Relaxed surfaces of LiMo4Co5Ge5 (I-4)

Miller indices refer to the conventional cell with roughly a = 8.8 Å, c = 5.6 Å. A slab's termination, or an adsorbate's site, needn't be the most stable one. Unless it was free, the lattice is the bulk crystal's, which may come from another functional.

A (110) slab (20 Co, 20 Ge, 4 Li and 16 Mo atoms), relaxed in r2SCAN+rVV10:
60
Lattice="5.5599 0 0 0 12.4205 0 0 0 27.0005" pbc="T T F"
Li 1.251 10.863 7.142
Ge 3.275 0.195 7.557
Co 1.23 4.272 7.99
Co 4.07 10.501 8.042
Ge 2.644 8.601 8.371
Ge 5.438 2.391 8.46
Mo 2.69 2.499 8.592
Mo 5.508 8.68 8.639
Co 1.469 0.694 9.25
Co 4.217 6.854 9.242
Ge 2.768 5.032 9.612
Ge 0.004 11.245 9.65
Mo 5.536 4.948 9.769
Mo 2.745 11.161 9.795
Co 4.084 3.096 10.408
Co 1.3 9.313 10.402
Mo 5.523 1.247 11.025
Mo 2.731 7.461 10.974
Ge 5.516 7.417 11.122
Ge 2.757 1.216 11.154
Co 1.423 5.572 11.504
Co 4.219 11.779 11.533
Mo 2.688 3.75 12.248
Ge 5.459 3.832 12.278
Ge 2.683 10.039 12.293
Mo 5.477 9.958 12.264
Co 1.225 1.974 12.849
Co 4.008 8.186 12.833
Ge 2.73 6.217 13.48
Li 5.502 6.215 13.487
Li 2.722 12.416 13.513
Ge 5.51 12.414 13.521
Co 4.005 4.237 14.151
Co 1.228 10.445 14.168
Ge 2.679 2.378 14.722
Ge 5.463 8.591 14.707
Mo 2.697 8.672 14.737
Mo 5.468 2.46 14.752
Co 4.203 0.638 15.496
Co 1.439 6.852 15.468
Ge 5.536 4.994 15.846
Ge 2.736 11.214 15.878
Mo 2.743 4.964 15.976
Mo 5.511 11.17 16.027
Co 1.304 3.114 16.593
Co 4.08 9.318 16.599
Mo 2.756 1.262 17.231
Mo 5.525 7.47 17.205
Ge 5.548 1.178 17.388
Ge 2.784 7.386 17.35
Co 4.249 5.516 17.751
Co 1.437 11.777 17.759
Mo 5.47 3.711 18.408
Mo 2.728 9.951 18.362
Ge 2.658 3.819 18.541
Ge 5.424 10.03 18.629
Co 4.01 1.938 19.011
Co 1.29 8.13 18.958
Ge 0.495 6.015 19.443
Li 4.03 7.768 19.858

A (110) slab (10 Co, 10 Ge, 2 Li and 8 Mo atoms), relaxed in r2SCAN+rVV10 with the first 12 atoms held:
30
Lattice="5.5599 0 0 2.78 6.2103 0 0 0 26.3498" pbc="T T F"
Mo 5.582 1.244 11.027
Ge 2.814 1.224 11.125
Co 7.049 5.56 11.522
Mo 2.758 3.737 12.256
Ge 5.526 3.835 12.276
Co 1.291 1.978 12.85
Ge 0 0 13.5
Li 2.78 0 13.5
Co 4.071 4.232 14.151
Ge 2.746 2.376 14.725
Mo 5.538 2.473 14.744
Co 4.269 0.651 15.478
Li 3.062 6.166 7.102
Ge 3.127 0.134 7.467
Co 6.868 4.294 8.005
Ge 5.504 2.421 8.484
Mo 2.766 2.467 8.539
Co 1.501 0.694 9.251
Ge 2.832 5.015 9.644
Mo 5.575 4.961 9.766
Co 4.152 3.106 10.395
Ge 5.588 5.017 15.856
Mo 2.801 4.971 15.999
Co 6.913 3.126 16.592
Mo 2.829 1.284 17.225
Ge 5.622 1.185 17.376
Co 4.308 5.565 17.734
Mo 5.555 3.732 18.342
Ge 2.682 3.866 18.604
Co 4.087 1.963 18.979

A (120) slab (30 Co, 30 Ge, 6 Li and 24 Mo atoms), relaxed in r2SCAN+rVV10:
90
Lattice="5.5599 0 0 0 19.6386 0 0 0 24.6362" pbc="T T F"
Ge 5.458 9.64 7.224
Li 3.011 13.764 7.179
Ge 5.539 5.889 7.275
Ge 5.476 17.878 7.295
Co 1.537 0.09 7.429
Ge 5.533 1.977 7.392
Co 1.277 11.583 7.444
Mo 2.828 2.028 7.526
Mo 2.827 5.882 7.505
Mo 2.783 9.682 7.482
Ge 0.339 13.729 7.512
Co 1.24 15.872 7.46
Mo 2.774 17.796 7.465
Co 1.436 3.963 7.575
Co 1.462 7.798 7.602
Ge 2.823 11.832 9.21
Ge 2.761 15.614 9.243
Co 4.227 5.897 9.301
Co 4.113 9.774 9.35
Mo 0.018 11.718 9.289
Mo 5.531 15.756 9.292
Co 4.031 17.607 9.338
Ge 2.751 0.044 9.416
Li 5.518 0.034 9.373
Co 4.044 2.088 9.421
Mo 5.533 3.945 9.383
Mo 5.547 7.829 9.382
Co 4.295 13.734 9.374
Ge 2.739 4.036 9.517
Ge 2.774 7.764 9.522
Co 1.484 11.789 11.158
Ge 0.022 17.736 11.222
Ge 5.519 1.888 11.327
Mo 2.736 9.831 11.335
Ge 0.031 13.695 11.344
Mo 2.804 13.743 11.275
Co 1.392 15.711 11.274
Mo 2.79 17.673 11.313
Mo 2.756 1.969 11.402
Co 1.295 3.809 11.409
Li 2.772 5.885 11.415
Ge 5.551 5.874 11.377
Co 1.272 7.966 11.37
Ge 5.505 9.904 11.362
Co 1.472 -0.002 11.473
Li 5.552 11.789 13.221
Co 4.075 13.865 13.228
Mo 5.536 15.706 13.234
Co 4.252 17.676 13.164
Mo 0.01 0.001 13.324
Ge 2.811 3.98 13.292
Ge 2.725 7.771 13.275
Mo 5.516 7.844 13.301
Co 4.052 9.709 13.267
Ge 2.771 11.8 13.259
Ge 2.739 15.787 13.309
Co 4.172 1.964 13.362
Mo 0.024 3.932 13.361
Ge 2.802 19.577 13.414
Co 4.264 5.885 13.478
Ge 5.554 9.91 15.114
Ge 5.519 13.638 15.119
Co 1.264 15.587 15.215
Ge 5.531 17.631 15.221
Co 1.251 0.068 15.298
Mo 2.751 1.919 15.345
Co 1.515 3.941 15.262
Mo 2.798 5.956 15.347
Co 1.333 7.901 15.287
Mo 2.767 9.846 15.254
Co 1.447 11.778 15.335
Mo 2.754 13.73 15.253
Li 2.738 17.641 15.264
Ge 5.541 2.061 15.393
Ge 0.043 5.843 15.427
Co 4.242 9.876 17.034
Ge 3.119 3.946 17.124
Mo 0.047 11.793 17.131
Co 4.216 13.711 17.061
Mo 0.048 15.646 17.11
Co 4.02 1.802 17.176
Co 4.057 6.092 17.192
Mo 0.003 7.992 17.154
Ge 2.753 15.697 17.244
Co 4.317 17.585 17.207
Mo 5.554 19.518 17.171
Ge 2.696 19.436 17.342
Ge 2.678 8.034 17.412
Ge 2.759 11.786 17.361
Li 0.231 3.911 17.457

A (121) slab (20 Co, 20 Ge, 4 Li and 16 Mo atoms), relaxed in r2SCAN+rVV10 with the first 30 atoms held:
60
Lattice="6.8041 0 0 -3.3966 9.824 0 0 0 25.8911" pbc="T T F"
Ge 2.267 4.027 10.499
Ge -1.046 5.846 10.498
Ge 2.272 7.858 10.559
Ge -1.242 9.822 10.581
Ge 5.7 1.913 10.658
Co 1.202 2.097 11.322
Co -2.2 7.733 11.297
Co 0.994 9.809 11.311
Co 4.538 3.929 11.361
Co 1.15 5.9 11.515
Mo 0.005 7.839 12.149
Li 0 0 12.163
Mo 3.384 1.954 12.152
Mo 0.01 3.939 12.185
Mo 3.416 5.917 12.167
Ge -2.265 7.959 13.707
Ge 1.225 9.778 13.706
Ge 1.136 1.966 13.767
Ge 4.426 3.93 13.789
Ge 1.168 5.845 13.866
Co 3.469 1.842 14.505
Co -0.142 3.917 14.519
Co 3.474 6.03 14.53
Co 0.005 7.861 14.569
Co 0.014 0.009 14.723
Mo 2.28 0.025 15.375
Mo 5.674 1.947 15.357
Li 2.272 3.932 15.371
Mo -1.149 5.886 15.36
Mo 2.281 7.871 15.393
Ge 0.014 0.041 7.495
Ge 3.427 1.921 7.487
Ge 0.057 4.029 7.607
Ge 3.242 5.897 7.612
Ge 0.046 7.764 7.62
Co 2.322 3.822 8.127
Co -1.255 5.88 8.139
Co 2.31 7.971 8.143
Co 2.266 0.012 8.208
Co 5.678 1.961 8.25
Mo 4.528 0.002 8.948
Mo 1.139 1.979 8.935
Mo 4.54 3.914 8.902
Mo -2.278 7.853 8.905
Li 1.14 5.914 9.037
Ge 3.425 2.089 16.918
Ge 0.111 3.866 16.913
Ge 3.415 5.933 17.04
Ge -0.176 7.865 17.062
Ge -3.35 9.755 17.129
Co 2.354 0.203 17.72
Co -1.06 5.707 17.697
Co 2.061 7.869 17.713
Co 5.69 1.968 17.776
Co 2.3 3.942 17.938
Mo 4.517 0.03 18.484
Mo 1.169 2.007 18.535
Mo 4.574 3.921 18.516
Mo 1.121 5.878 18.48
Li -2.302 7.824 18.81

A (312) slab (30 Co, 30 Ge, 6 Li and 24 Mo atoms), relaxed in r2SCAN+rVV10 with the first 30 atoms held:
90
Lattice="6.8041 0 0 2.2608 16.04 0 0 0 24.6623" pbc="T T F"
Co 2.2 8.758 11.22
Li 0 0 11.345
Ge 2.182 1.543 11.297
Ge 6.772 4.911 11.294
Mo 2.284 6.405 11.334
Ge 4.532 8.02 11.345
Mo 6.799 9.61 11.324
Co 6.799 12.03 11.345
Ge 6.911 14.458 11.344
Co 4.675 15.188 11.33
Co 6.79 2.56 11.351
Mo 4.524 3.212 11.367
Ge 2.265 11.168 11.443
Mo 4.523 12.854 11.354
Co 4.466 5.574 11.478
Co 3.335 2.344 13.184
Ge 5.668 1.606 13.309
Mo 1.13 3.195 13.289
Co 1.13 5.616 13.309
Mo 5.659 6.439 13.319
Ge 1.242 8.044 13.309
Co 5.81 8.773 13.295
Li 3.397 9.626 13.309
Ge 5.579 11.168 13.262
Co 3.382 12.185 13.316
Mo 7.92 12.837 13.332
Ge 3.365 14.537 13.259
Mo 5.681 16.03 13.298
Ge 3.401 4.754 13.408
Co 7.863 15.2 13.443
Ge 2.259 1.763 7.249
Ge 6.794 4.82 7.334
Ge 4.523 7.947 7.344
Li 4.443 12.844 7.342
Co 4.411 5.49 7.381
Ge 6.708 14.381 7.36
Mo 6.767 0.043 7.48
Mo 4.523 3.182 7.487
Mo 2.222 6.33 7.455
Co 2.203 8.717 7.528
Mo 6.708 9.5 7.466
Ge 2.178 11.042 7.514
Co 6.931 11.986 7.492
Co 4.558 15.46 7.505
Co 6.734 2.363 7.596
Ge 5.616 11.327 9.313
Mo 7.941 12.842 9.332
Co 7.894 15.205 9.254
Mo 5.667 16.037 9.343
Co 3.425 2.436 9.377
Mo 1.141 3.227 9.361
Ge 3.513 4.844 9.399
Co 1.284 5.567 9.367
Li 5.665 6.432 9.361
Ge 7.848 7.933 9.359
Co 5.677 8.964 9.365
Mo 3.402 9.593 9.372
Ge 3.405 14.435 9.362
Ge 5.684 1.551 9.496
Co 3.319 11.979 9.456
Ge 6.706 4.774 15.235
Ge 4.486 8.102 15.176
Co 6.731 11.964 15.212
Mo 6.804 0.036 15.3
Ge 2.364 1.655 15.252
Co 6.941 2.384 15.263
Li 4.54 3.208 15.289
Co 4.508 5.761 15.283
Mo 2.231 6.418 15.331
Mo 6.832 9.587 15.291
Ge 2.256 11.233 15.286
Mo 4.526 12.844 15.285
Co 4.576 15.281 15.279
Co 2.218 8.783 15.41
Ge 6.83 14.373 15.391
Co 1.031 5.589 17.1
Co 5.595 8.718 17.111
Co 3.549 12.007 17.126
Mo 3.374 0.043 17.187
Mo 1.046 3.207 17.163
Mo 5.577 6.369 17.174
Mo 3.345 9.546 17.197
Ge 5.602 11.058 17.156
Co 7.993 15.445 17.159
Ge 5.59 1.77 17.313
Co 3.214 2.326 17.287
Ge 3.375 4.783 17.301
Li 7.925 12.808 17.308
Ge 3.387 14.438 17.277
Ge 7.913 8.001 17.421

A (101) slab (15 Co, 15 Ge, 3 Li and 12 Mo atoms), relaxed in r2SCAN+rVV10 with the first 18 atoms held:
45
Lattice="6.8041 0 0 1.1358 6.7086 0 0 0 28.4095" pbc="T T F"
Ge 6.8 2.413 11.524
Co 5.735 0.325 11.724
Li 5.668 4.789 11.988
Ge 3.429 0.481 12.394
Co 3.255 5.183 12.744
Mo 2.266 3.053 12.95
Ge 1.019 5.544 13.378
Co 6.865 3.367 13.748
Mo 5.677 1.356 13.853
Ge 4.532 3.83 14.337
Co 3.411 1.653 14.433
Mo 3.406 6.319 14.783
Ge 1.214 2.092 15.353
Co 7.934 6.704 15.511
Mo 6.781 4.591 15.761
Ge 4.528 0.493 16.221
Co 4.599 5.114 16.422
Li 3.397 2.87 16.685
Li 0.061 0.298 7.3
Ge 5.28 2.563 7.632
Co 4.41 0.423 8.125
Mo 4.522 4.963 8.338
Ge 2.165 0.775 8.634
Co 2.313 5.265 9.068
Mo 1.138 3.235 9.185
Ge 6.823 5.753 9.577
Co 5.704 3.589 9.738
Mo 4.538 1.523 10.076
Ge 3.478 4.017 10.659
Co 2.251 1.933 10.811
Mo 2.236 6.522 11.057
Ge 2.294 5.289 17.128
Co 0.983 3.256 17.43
Mo 6.799 1.126 17.656
Ge 5.557 3.607 18.038
Co 4.599 1.451 18.43
Mo 4.567 6.123 18.59
Ge 2.26 1.877 18.957
Co 2.272 6.457 19.227
Mo 1.112 4.406 19.491
Co 5.672 4.682 20.111
Ge 5.697 0.182 20.164
Mo 4.519 2.609 20.358
Ge 3.402 5.025 20.813
Co 2.195 3.028 20.969

A (231) slab (25 Co, 25 Ge, 5 Li and 20 Mo atoms), relaxed in r2SCAN+rVV10 with the first 29 atoms held:
75
Lattice="6.8041 0 0 -1.125 14.1252 0 0 0 26.3965" pbc="T T F"
Mo 5.674 2.621 11.074
Co 2.277 12.76 11.194
Ge -0.106 8.755 11.328
Mo 2.28 0.753 11.528
Co 5.746 10.967 11.572
Ge 3.407 6.837 11.752
Co 2.13 8.907 12.041
Mo 4.553 12.957 11.995
Ge 0.09 4.863 12.15
Mo 1.123 11.016 12.413
Co 5.74 6.883 12.5
Ge 3.403 3.092 12.564
Li 4.543 9.116 12.868
Co 2.286 5.148 13.128
Ge 0.032 1.07 13.199
Mo 1.141 7.179 13.305
Co 5.674 3.193 13.426
Ge 2.165 13.313 13.559
Co 2.338 1.4 13.803
Mo 4.552 5.311 13.759
Ge 5.679 11.395 13.983
Mo 1.145 3.389 14.226
Co 4.401 13.465 14.272
Ge 2.361 9.421 14.381
Mo 4.52 1.449 14.644
Co 1.208 11.441 14.731
Ge 5.675 7.65 14.795
Li 0.011 13.674 15.099
Co 4.558 9.706 15.359
Ge 4.583 12.099 7.61
Ge 1.195 10 7.852
Co 0.04 11.978 8.112
Li -0.01 0.348 8.306
Ge 4.568 8.147 8.325
Co 3.429 10.227 8.642
Ge 1.183 6.094 8.925
Mo 2.31 12.257 8.871
Co 0.026 8.284 9
Ge 4.386 4.272 9.34
Mo 5.722 10.366 9.294
Co 3.45 6.433 9.367
Mo 2.275 8.418 9.726
Ge 1.204 2.484 9.778
Co -0.124 4.375 9.861
Ge 4.584 0.331 9.951
Mo 5.665 6.481 10.136
Co 3.468 2.344 10.306
Ge -0.001 12.711 10.339
Li 2.283 4.617 10.706
Co 0.002 0.603 10.876
Ge 3.443 10.636 10.972
Ge 2.315 5.598 15.488
Mo 3.415 11.72 15.513
Co 1.116 7.725 15.637
Ge 5.497 3.77 15.874
Mo 0.024 9.83 15.968
Co 4.611 6.009 16.055
Ge 2.288 1.873 16.277
Mo 3.407 7.966 16.439
Co 0.937 3.887 16.502
Ge 4.655 13.946 16.613
Mo -0.004 6.07 16.826
Co 4.613 1.791 16.964
Ge 1.16 12.216 17.009
Co 1.167 0.114 17.598
Li 3.363 4.162 17.624
Mo -0.01 2.135 17.691
Ge 4.638 10.144 17.695
Co 3.433 12.281 17.862
Ge 0.952 8.169 18.124
Mo 3.446 0.23 18.159
Co 0.108 10.529 18.196
Co 3.267 8.475 18.649
Mo 5.706 12.486 18.601
Mo 2.257 10.501 18.905

A (130) slab (40 Co, 40 Ge, 8 Li and 32 Mo atoms), relaxed in r2SCAN+rVV10:
120
Lattice="5.5599 0 0 0 27.7732 0 0 0 25.6893" pbc="T T F"
Ge 2.727 0.568 7.429
Ge 5.395 14.447 7.457
Co 4.112 26.355 7.497
Mo 0.012 0.504 7.7
Mo 2.632 14.292 7.8
Ge 2.687 4.296 7.919
Ge 5.428 18.181 7.924
Co 4.246 2.39 8.03
Co 1.41 16.248 8.045
Mo 0.001 4.295 8.176
Mo 2.741 18.162 8.18
Co 4.076 6.186 8.416
Li 0.31 8.408 8.449
Co 1.272 20.056 8.424
Li 3.116 22.461 8.414
Ge 3.187 8.317 8.823
Ge 0.387 22.179 8.829
Co 4.133 10.439 9.041
Co 1.3 24.318 9.016
Mo 0.035 12.356 9.221
Ge 2.728 12.252 9.299
Mo 2.746 26.172 9.293
Ge 5.522 26.173 9.345
Co 1.432 0.321 9.457
Co 4.182 14.2 9.484
Mo 2.769 2.204 9.805
Mo 5.505 16.098 9.821
Ge 5.551 2.128 9.931
Ge 2.729 16.008 9.938
Co 1.338 4.13 10.04
Co 4.076 18.009 10.046
Ge 0.052 6.19 10.2
Ge 2.805 20.082 10.198
Mo 2.802 6.065 10.264
Mo 5.553 19.946 10.269
Co 1.536 8.035 10.656
Co 4.292 21.912 10.667
Ge 0.009 9.925 10.798
Ge 2.762 23.798 10.81
Mo 2.774 10.022 10.883
Mo 5.532 23.896 10.887
Co 1.285 11.842 11.195
Co 4.07 25.71 11.214
Li 2.734 13.869 11.514
Ge 5.532 13.867 11.493
Ge 2.772 27.768 11.505
Li 5.541 27.756 11.517
Co 4.051 2.055 11.786
Co 1.23 15.941 11.783
Mo 5.518 3.901 12.01
Mo 2.702 17.789 12.013
Ge 2.726 3.975 12.053
Co 4.268 5.861 12.122
Ge 5.472 17.866 12.061
Co 1.469 19.743 12.133
Mo 0.03 7.781 12.526
Mo 2.803 21.663 12.541
Ge 2.824 7.723 12.604
Ge 0.031 21.606 12.613
Co 4.191 9.724 12.84
Co 1.411 23.604 12.849
Mo 0.023 11.665 13.148
Ge 2.811 11.722 13.077
Ge 0.044 25.605 13.085
Mo 2.81 25.546 13.163
Ge 5.506 1.58 13.636
Co 4.249 13.584 13.557
Ge 2.692 15.462 13.628
Co 1.488 27.467 13.568
Mo 2.738 1.654 13.679
Mo 5.482 15.539 13.676
Co 1.272 3.5 13.903
Co 4.01 17.387 13.906
Li 2.761 5.572 14.172
Ge 5.552 5.56 14.184
Ge 2.752 19.461 14.196
Li 5.514 19.459 14.176
Co 1.29 7.618 14.475
Co 4.065 21.486 14.494
Mo 2.752 9.431 14.802
Mo 5.554 23.306 14.806
Ge 5.542 9.53 14.879
Ge 2.789 23.403 14.892
Co 1.512 11.416 15.022
Co 4.316 25.293 15.033
Mo 2.773 13.382 15.42
Mo 0.022 27.262 15.426
Ge 0.025 13.245 15.492
Ge 2.832 27.137 15.49
Co 4.118 1.424 15.65
Co 1.296 15.318 15.644
Ge 2.771 3.427 15.758
Ge 5.509 17.32 15.752
Mo 5.549 3.35 15.884
Mo 2.725 17.23 15.869
Co 4.212 5.233 16.232
Co 1.402 19.127 16.206
Ge 2.742 7.155 16.344
Mo 5.526 7.156 16.396
Ge 5.508 21.075 16.39
Mo 2.815 20.972 16.468
Co 1.354 22.889 16.648
Co 4.08 9.01 16.674
Ge 3.167 11.149 16.86
Ge 0.407 25.01 16.866
Li 3.09 24.92 17.241
Li 0.336 10.867 17.275
Co 4.052 13.272 17.265
Co 1.296 27.142 17.274
Mo 2.781 1.259 17.514
Mo 5.521 15.166 17.509
Co 4.19 17.08 17.644
Co 1.466 3.165 17.659
Ge 5.467 1.259 17.77
Ge 2.648 15.146 17.766
Mo 5.412 19.036 17.889
Mo 2.792 5.051 17.99
Co 1.332 6.973 18.192
Ge 2.615 18.88 18.232
Ge 5.507 4.986 18.26

A (310) slab (40 Co, 40 Ge, 8 Li and 32 Mo atoms), relaxed in r2SCAN+rVV10:
120
Lattice="5.5599 0 0 0 27.7732 0 0 0 25.6893" pbc="T T F"
Co 1.481 20.843 7.435
Co 4.18 23.532 7.447
Co 1.331 4.17 7.458
Co 4.207 7.004 7.5
Co 4.113 17.99 7.482
Li 0.006 0.019 8.378
Li 2.804 13.847 8.436
Ge 0.04 19.398 8.542
Ge 0.028 25.052 8.543
Ge 5.453 2.747 8.627
Ge 2.792 5.567 8.564
Ge 2.799 11.114 8.611
Ge 2.78 0.018 8.652
Mo 2.741 2.744 8.694
Mo 0.012 5.589 8.737
Ge 0.038 8.391 8.699
Mo 2.721 8.442 8.731
Mo 0.038 11.019 8.741
Ge 0.02 13.852 8.722
Ge 2.684 16.569 8.662
Mo 5.532 16.583 8.734
Mo 2.807 19.423 8.732
Mo 0.031 22.214 8.727
Ge 2.803 22.217 8.736
Mo 2.772 25.013 8.676
Co 1.465 6.906 10.007
Co 4.263 20.744 9.993
Co 1.331 23.715 9.99
Co 1.462 1.478 10.092
Co 4.119 4.173 10.088
Co 4.126 9.841 10.059
Co 1.331 12.38 10.125
Co 4.252 15.326 10.139
Co 1.356 18.022 10.102
Co 4.101 26.303 10.065
Ge 2.819 13.836 11.339
Ge 0.034 27.744 11.275
Mo 2.8 0 11.408
Mo 0 2.784 11.43
Mo 2.733 5.575 11.442
Ge 5.497 5.666 11.445
Mo 5.538 19.443 11.448
Ge 2.735 19.529 11.441
Li 2.789 22.221 11.432
Mo 5.555 25.006 11.434
Li 0.008 8.342 11.467
Ge 2.787 8.345 11.471
Ge 0.005 11.025 11.525
Mo 2.784 11.096 11.512
Mo 0.03 13.861 11.47
Mo 2.788 16.646 11.467
Ge 0.014 22.232 11.452
Ge 2.775 24.919 11.455
Ge 2.786 2.799 11.55
Ge 0.016 16.666 11.582
Co 4.269 1.296 12.712
Co 1.271 4.238 12.749
Co 1.488 15.168 12.763
Co 4.068 18.122 12.765
Co 1.398 26.394 12.809
Co 4.051 6.871 12.94
Co 4.178 12.489 12.88
Co 1.288 20.761 12.925
Co 4.268 23.715 12.926
Co 1.489 9.813 12.977
Ge 0.006 8.31 14.139
Ge 2.796 22.216 14.108
Mo 0.004 0.014 14.177
Ge 2.785 0.084 14.164
Ge 0.007 2.764 14.219
Li 2.788 2.767 14.222
Ge 2.717 5.443 14.244
Mo 5.513 5.535 14.247
Ge 5.555 13.964 14.234
Ge 2.794 16.65 14.238
Mo 2.758 19.44 14.241
Ge 5.515 19.353 14.248
Mo 0.008 22.236 14.222
Mo 2.81 25.022 14.219
Mo 2.78 8.325 14.259
Mo 0.02 11.11 14.281
Mo 2.775 13.877 14.256
Li 0.009 16.662 14.257
Ge 2.814 11.138 14.414
Ge 0.039 25.046 14.35
Co 1.346 1.268 15.631
Co 1.339 6.936 15.601
Co 4.242 9.632 15.597
Co 1.321 12.58 15.625
Co 4.136 20.86 15.588
Co 1.472 23.557 15.551
Co 4.111 26.502 15.565
Co 4.245 4.203 15.682
Co 4.111 15.167 15.7
Co 1.483 18.139 15.697
Mo 2.818 0.09 16.948
Ge 2.818 2.719 16.99
Mo 5.501 2.667 16.958
Mo 2.792 5.52 16.952
Mo 5.521 8.365 16.995
Ge 0 11.091 17.038
Mo 5.552 13.87 17.013
Ge 0.023 16.665 16.953
Mo 2.811 16.669 16.962
Mo 0.027 19.459 16.957
Mo 2.752 22.299 16.955
Ge 5.464 22.313 17.027
Ge 2.8 25.03 16.967
Ge 0.012 5.543 17.125
Ge 2.673 8.362 17.062
Ge 2.808 13.83 17.147
Ge 2.82 19.484 17.147
Ge 0.019 27.769 17.078
Li 2.786 11.09 17.312
Li 0.024 25.036 17.253
Co 1.427 4.105 18.189
Co 4.111 6.939 18.231
Co 1.4 15.351 18.242
Co 1.333 20.892 18.207
Co 4.261 18.04 18.255

A (001) slab (20 Co, 20 Ge, 4 Li and 16 Mo atoms), relaxed in r2SCAN+rVV10 with the first 25 atoms held:
60
Lattice="8.7827 0 0 0 8.7827 0 0 0 25.601" pbc="T T F"
Ge 3.577 1.846 11.426
Mo 0.869 2.628 11.438
Mo 7.914 6.154 11.438
Ge 5.205 6.937 11.426
Ge 0 0 11.46
Mo 6.154 0.869 11.482
Ge 6.937 3.577 11.494
Li 4.391 4.391 11.46
Ge 1.846 5.205 11.494
Mo 2.628 7.914 11.482
Co 1.859 0.939 12.751
Co 0 4.391 12.85
Co 6.924 7.844 12.751
Co 5.33 2.532 12.949
Co 3.453 6.25 12.949
Li 0 0 14.24
Mo 3.522 1.763 14.218
Ge 0.814 2.546 14.206
Ge 4.391 4.391 14.24
Ge 7.969 6.237 14.206
Mo 5.26 7.02 14.218
Ge 6.237 0.814 14.274
Mo 7.02 3.522 14.262
Mo 1.763 5.26 14.262
Ge 2.546 7.969 14.274
Co 0 4.391 7.449
Co 5.29 2.665 7.477
Co 3.493 6.118 7.477
Li 0 0 8.489
Ge 0.886 2.551 8.59
Ge 7.897 6.231 8.59
Ge 6.162 0.819 8.651
Mo 3.48 1.75 8.704
Mo 7.049 3.493 8.734
Ge 4.391 4.391 8.719
Mo 1.734 5.29 8.734
Mo 5.303 7.032 8.704
Ge 2.62 7.964 8.651
Co 2.55 3.441 9.994
Co 6.232 5.342 9.994
Co 4.391 0 10.115
Co 7.861 1.831 10.13
Co 0.922 6.952 10.13
Co 4.391 0 15.574
Co 2.541 3.46 15.569
Co 6.241 5.323 15.569
Co 7.858 1.863 15.697
Co 0.925 6.919 15.697
Ge 0 0 16.954
Mo 6.138 0.952 16.995
Ge 3.566 1.755 17.045
Mo 0.884 2.746 16.989
Mo 7.899 6.037 16.989
Ge 5.217 7.027 17.045
Mo 2.644 7.831 16.995
Ge 7.006 3.524 17.115
Ge 1.776 5.259 17.115
Li 4.391 4.391 17.192
Co 1.732 0.868 18.173
Co 7.05 7.914 18.173
